Relaxed structures: P6222 TaGe2(10-10) on Fm-3m NaF(100)

2 cells of TaGe2(10-10) on 6 of NaF(100), with [0001] along [011]; the film is strained by −2.6% and −4.5% in the plane and +2.4% along its normal. The learned potential PET-MAD placed the film on the substrate, for up to three pairs of terminations. DFT then relaxed up to 6 Å on each side of the interface, with the rest of the substrate held and the rest of the film rigid, and the same atoms of each slab alone.

The interface (48 F, 36 Ge, 48 Na and 18 Ta atoms), relaxed in r2SCAN+rVV10:
150
Lattice="6.4288 0 0 0 9.6432 0 0 0 44.8" pbc="T T F"
Na 1.608 1.605 6.939
Na 4.822 1.605 6.939
F 0.002 3.213 6.903
F 3.216 3.213 6.903
Na 1.608 4.819 6.939
Na 4.822 4.819 6.939
F 0.002 6.427 6.903
F 3.216 6.427 6.903
Na 1.608 8.033 6.939
Na 4.822 8.033 6.939
F 0.002 9.641 6.903
F 3.216 9.641 6.903
Na 0.006 0.003 9.213
Na 3.22 0.003 9.213
F 1.615 1.611 9.219
F 4.829 1.611 9.219
Na 0.006 3.217 9.213
Na 3.22 3.217 9.213
F 1.615 4.825 9.219
F 4.829 4.825 9.219
Na 0.006 6.432 9.213
Na 3.22 6.432 9.213
F 1.615 8.04 9.219
F 4.829 8.04 9.219
F 0 0 11.507
F 3.214 0 11.507
Na 1.607 1.607 11.507
Na 4.822 1.607 11.507
F 0 3.214 11.507
F 3.214 3.214 11.507
Na 1.607 4.822 11.507
Na 4.822 4.822 11.507
F 0 6.429 11.507
F 3.214 6.429 11.507
Na 1.607 8.036 11.507
Na 4.822 8.036 11.507
Na 0 0 13.78
Na 3.214 0 13.78
F 1.607 1.607 13.78
F 4.822 1.607 13.78
Na 0 3.214 13.78
Na 3.214 3.214 13.78
F 1.607 4.822 13.78
F 4.822 4.822 13.78
Na 0 6.429 13.78
Na 3.214 6.429 13.78
F 1.607 8.036 13.78
F 4.822 8.036 13.78
F 0 0 16.053
F 3.214 0 16.053
Na 1.607 1.607 16.053
Na 4.822 1.607 16.053
F 0 3.214 16.053
F 3.214 3.214 16.053
Na 1.607 4.822 16.053
Na 4.822 4.822 16.053
F 0 6.429 16.053
F 3.214 6.429 16.053
Na 1.607 8.036 16.053
Na 4.822 8.036 16.053
F 1.606 1.597 18.34
Na 0.002 3.211 18.346
Na 3.213 3.21 18.337
F 1.607 4.821 18.331
F 4.822 4.821 18.317
Na 0.002 6.433 18.337
Na 3.212 6.432 18.346
F 1.609 8.046 18.34
Na 3.21 0.001 18.362
F 4.823 1.591 18.352
F 4.82 8.052 18.352
Na 0.004 9.641 18.362
Na 1.605 1.617 20.611
Na 4.827 1.583 20.643
F 0.021 3.187 20.634
F 3.195 3.185 20.605
Na 1.607 4.821 20.625
Na 4.821 4.821 20.562
F 0.019 6.457 20.605
F 3.193 6.456 20.634
Na 1.609 8.026 20.611
Na 4.816 8.06 20.643
F 3.148 0.002 20.742
F 0.066 9.641 20.743
F 4.821 4.821 22.712
F 4.821 1.617 22.802
F 1.607 4.821 22.83
F 4.822 8.026 22.802
Na 3.298 3.299 22.915
Na 6.344 6.343 22.914
Na 6.323 3.297 23.042
Na 3.319 6.346 23.042
Na 3.351 0.008 23.266
Na 6.293 9.635 23.264
F 1.715 1.792 23.613
F 1.498 7.848 23.614
Ta 1.652 2.33 25.662
Ta 1.561 7.308 25.662
Ge 3.918 3.441 25.939
Ge 5.724 6.198 25.938
Ge 5.746 1.382 25.988
Ge 3.896 8.257 25.989
Ge 1.607 4.819 26.577
Ge 1.607 9.641 26.814
Ta 3.744 1.209 27.633
Ta 5.904 3.637 27.612
Ta 3.739 6.001 27.612
Ta 5.899 8.428 27.634
Ge 1.607 2.439 28.435
Ge 1.606 7.198 28.435
Ge 5.908 1.235 29.035
Ge 3.742 3.606 29.026
Ge 5.901 6.031 29.026
Ge 3.735 8.402 29.035
Ta 1.607 9.64 29.818
Ta 1.607 4.819 29.855
Ge 3.767 1.229 30.495
Ge 5.871 3.586 30.497
Ge 3.771 6.05 30.498
Ge 5.875 8.408 30.495
Ge 1.608 2.408 31.208
Ge 1.608 7.229 31.208
Ta 5.878 1.202 31.975
Ta 3.766 3.612 31.978
Ta 5.878 6.024 31.975
Ta 3.766 8.434 31.978
Ge 1.608 0 32.782
Ge 1.608 4.821 32.782
Ge 3.776 1.198 33.472
Ge 5.873 3.619 33.467
Ge 3.776 6.02 33.472
Ge 5.873 8.44 33.467
Ta 1.609 2.409 34.128
Ta 1.609 7.231 34.128
Ge 5.958 1.132 34.925
Ge 3.695 3.682 34.92
Ge 5.958 5.954 34.925
Ge 3.695 8.503 34.92
Ge 1.612 4.815 35.914
Ge 1.612 9.637 35.914
Ta 3.784 1.294 36.276
Ta 5.865 3.522 36.273
Ta 3.784 6.116 36.276
Ta 5.865 8.343 36.273
Ge 1.609 2.402 37.16
Ge 1.609 7.224 37.16
Ge 5.995 0.938 37.906
Ge 3.657 3.871 37.874
Ge 5.995 5.76 37.906
Ge 3.657 8.692 37.874

The strained slab of P6222 TaGe2(10-10) alone (36 Ge and 18 Ta atoms), relaxed in r2SCAN+rVV10:
54
Lattice="6.4288 0 0 0 9.6432 0 0 0 25.6" pbc="T T F"
Ta 1.602 2.409 6.746
Ta 1.605 7.227 6.746
Ge 5.713 1.37 6.836
Ge 3.931 3.428 6.832
Ge 5.703 6.21 6.829
Ge 3.921 8.268 6.838
Ge 1.603 4.818 7.674
Ge 1.604 9.64 7.697
Ta 3.743 1.201 8.572
Ta 5.899 3.605 8.568
Ta 3.738 6.03 8.568
Ta 5.894 8.434 8.572
Ge 1.607 2.408 9.402
Ge 1.601 7.227 9.403
Ge 5.902 1.219 9.964
Ge 3.737 3.599 9.958
Ge 5.899 6.035 9.957
Ge 3.735 8.416 9.964
Ta 1.604 4.817 10.777
Ta 1.604 9.639 10.777
Ge 3.769 1.229 11.439
Ge 5.866 3.584 11.438
Ge 3.77 6.051 11.439
Ge 5.867 8.405 11.438
Ge 1.605 2.407 12.159
Ge 1.605 7.228 12.159
Ta 5.875 1.201 12.926
Ta 3.762 3.611 12.929
Ta 5.875 6.023 12.926
Ta 3.762 8.433 12.929
Ge 1.605 4.82 13.733
Ge 1.605 9.642 13.733
Ge 3.773 1.197 14.422
Ge 5.87 3.617 14.418
Ge 3.773 6.019 14.422
Ge 5.87 8.439 14.418
Ta 1.606 2.408 15.078
Ta 1.606 7.229 15.078
Ge 5.955 1.131 15.876
Ge 3.692 3.68 15.87
Ge 5.955 5.953 15.876
Ge 3.692 8.502 15.87
Ge 1.609 4.814 16.865
Ge 1.609 9.636 16.865
Ta 3.781 1.293 17.227
Ta 5.862 3.521 17.223
Ta 3.781 6.115 17.227
Ta 5.862 8.342 17.223
Ge 1.606 2.401 18.111
Ge 1.606 7.223 18.111
Ge 3.654 3.87 18.824
Ge 3.654 8.691 18.824
Ge 5.992 0.937 18.856
Ge 5.992 5.759 18.856

The interface (48 F, 36 Ge, 48 Na and 18 Ta atoms), relaxed in r2SCAN+rVV10:
150
Lattice="6.4288 0 0 0 9.6432 0 0 0 44.8" pbc="T T F"
Na 1.608 1.605 6.937
Na 4.822 1.605 6.937
F 0.002 3.213 6.901
F 3.216 3.213 6.901
Na 1.608 4.819 6.937
Na 4.822 4.819 6.937
F 0.002 6.427 6.901
F 3.216 6.427 6.901
Na 1.608 8.033 6.937
Na 4.822 8.033 6.937
F 0.002 9.641 6.901
F 3.216 9.641 6.901
Na 0.006 0.003 9.212
Na 3.22 0.003 9.212
F 1.615 1.611 9.217
F 4.829 1.611 9.217
Na 0.006 3.217 9.212
Na 3.22 3.217 9.212
F 1.615 4.825 9.217
F 4.829 4.825 9.217
Na 0.006 6.432 9.212
Na 3.22 6.432 9.212
F 1.615 8.04 9.217
F 4.829 8.04 9.217
F 0 0 11.506
F 3.214 0 11.506
Na 1.607 1.607 11.506
Na 4.822 1.607 11.506
F 0 3.214 11.506
F 3.214 3.214 11.506
Na 1.607 4.822 11.506
Na 4.822 4.822 11.506
F 0 6.429 11.506
F 3.214 6.429 11.506
Na 1.607 8.036 11.506
Na 4.822 8.036 11.506
Na 0 0 13.779
Na 3.214 0 13.779
F 1.607 1.607 13.779
F 4.822 1.607 13.779
Na 0 3.214 13.779
Na 3.214 3.214 13.779
F 1.607 4.822 13.779
F 4.822 4.822 13.779
Na 0 6.429 13.779
Na 3.214 6.429 13.779
F 1.607 8.036 13.779
F 4.822 8.036 13.779
F 0 0 16.052
F 3.214 0 16.052
Na 1.607 1.607 16.052
Na 4.822 1.607 16.052
F 0 3.214 16.052
F 3.214 3.214 16.052
Na 1.607 4.822 16.052
Na 4.822 4.822 16.052
F 0 6.429 16.052
F 3.214 6.429 16.052
Na 1.607 8.036 16.052
Na 4.822 8.036 16.052
Na 0.005 0.004 18.341
Na 3.217 0.001 18.335
F 1.612 1.61 18.337
F 4.825 1.609 18.336
Na 0.004 3.218 18.333
Na 3.218 3.217 18.341
F 1.613 4.825 18.338
F 4.824 4.825 18.338
Na 0.004 6.43 18.34
Na 3.218 6.434 18.338
F 1.609 8.038 18.34
F 4.828 8.039 18.338
F 0.011 0.007 20.633
Na 1.616 1.613 20.624
Na 4.827 1.611 20.62
F 0.009 3.223 20.605
F 3.219 3.219 20.633
Na 1.619 4.827 20.628
Na 4.822 4.825 20.625
F 0.007 6.428 20.63
F 3.221 6.441 20.621
Na 1.605 8.039 20.633
Na 4.837 8.043 20.624
F 3.217 9.641 20.611
Na 0.002 0.02 22.941
F 1.617 1.614 22.914
F 4.829 1.614 22.887
Na 3.227 3.216 22.949
Na 6.422 3.228 22.852
F 1.622 4.833 22.924
F 4.826 4.824 22.911
Na 3.238 6.45 22.887
Na 6.423 6.42 22.916
F 1.607 8.04 22.946
F 4.835 8.049 22.908
Na 3.236 9.64 22.866
Ge 2.815 0.836 25.824
Ge 0.56 2.726 25.825
Ge 2.86 5.593 25.892
Ge 0.512 7.606 25.891
Ge 4.927 4.178 26.473
Ge 4.871 9.021 26.48
Ta 0.646 0.464 27.423
Ta 2.722 3.092 27.421
Ta 0.661 5.316 27.435
Ta 2.709 7.887 27.442
Ge 4.9 1.78 27.926
Ge 4.897 6.598 27.939
Ge 2.805 0.632 28.795
Ge 0.563 2.927 28.794
Ge 2.811 5.456 28.825
Ge 0.555 7.744 28.825
Ta 4.903 4.188 29.628
Ta 4.893 9.013 29.629
Ge 0.633 0.597 30.256
Ge 2.735 2.961 30.256
Ge 0.631 5.416 30.262
Ge 2.736 7.786 30.262
Ge 4.899 1.78 30.953
Ge 4.899 6.601 30.96
Ta 2.741 0.574 31.762
Ta 0.628 2.984 31.765
Ta 2.741 5.396 31.762
Ta 0.628 7.805 31.765
Ge 4.899 4.192 32.529
Ge 4.899 9.014 32.529
Ge 0.64 0.561 33.239
Ge 2.732 2.999 33.237
Ge 0.64 5.383 33.239
Ge 2.732 7.821 33.237
Ta 4.901 1.781 33.932
Ta 4.901 6.603 33.932
Ge 2.78 0.581 34.733
Ge 0.596 2.977 34.733
Ge 2.78 5.402 34.733
Ge 0.596 7.799 34.733
Ge 4.902 4.192 35.288
Ge 4.902 9.014 35.288
Ta 0.617 0.552 36.095
Ta 2.758 3.006 36.092
Ta 0.617 5.373 36.095
Ta 2.758 7.828 36.092
Ge 4.901 1.782 37.043
Ge 4.901 6.604 37.043
Ge 2.574 0.437 37.819
Ge 0.812 3.12 37.82
Ge 2.574 5.259 37.819
Ge 0.812 7.941 37.82
Ta 4.905 4.193 37.942
Ta 4.905 9.014 37.942

The strained slab of P6222 TaGe2(10-10) alone (36 Ge and 18 Ta atoms), relaxed in r2SCAN+rVV10:
54
Lattice="6.4288 0 0 0 9.6432 0 0 0 25.6" pbc="T T F"
Ge 2.862 0.797 6.749
Ge 0.512 2.763 6.753
Ge 2.862 5.618 6.751
Ge 0.512 7.585 6.756
Ge 4.9 4.19 7.401
Ge 4.9 9.011 7.402
Ta 0.661 0.482 8.333
Ta 2.712 3.076 8.335
Ta 0.66 5.304 8.333
Ta 2.713 7.897 8.335
Ge 4.901 1.779 8.833
Ge 4.901 6.6 8.838
Ge 2.809 0.633 9.718
Ge 0.562 2.925 9.719
Ge 2.808 5.454 9.719
Ge 0.563 7.747 9.719
Ta 4.9 4.19 10.535
Ta 4.9 9.011 10.535
Ge 0.633 0.595 11.167
Ge 2.738 2.963 11.167
Ge 0.633 5.417 11.168
Ge 2.738 7.784 11.168
Ge 4.901 1.78 11.865
Ge 4.901 6.601 11.865
Ta 2.742 0.574 12.67
Ta 0.63 2.983 12.673
Ta 2.742 5.395 12.67
Ta 0.63 7.805 12.673
Ge 4.9 4.192 13.438
Ge 4.9 9.014 13.438
Ge 0.641 0.561 14.147
Ge 2.734 2.999 14.146
Ge 0.641 5.382 14.147
Ge 2.734 7.821 14.146
Ta 4.903 1.78 14.84
Ta 4.903 6.602 14.84
Ge 2.781 0.58 15.641
Ge 0.597 2.977 15.641
Ge 2.781 5.402 15.641
Ge 0.597 7.798 15.641
Ge 4.903 4.192 16.197
Ge 4.903 9.014 16.197
Ta 0.619 0.551 17.003
Ta 2.759 3.006 17
Ta 0.619 5.373 17.003
Ta 2.759 7.827 17
Ge 4.903 1.782 17.951
Ge 4.903 6.604 17.951
Ge 2.576 0.437 18.727
Ge 0.813 3.119 18.729
Ge 2.576 5.258 18.727
Ge 0.813 7.941 18.729
Ta 4.906 4.193 18.851
Ta 4.906 9.014 18.851
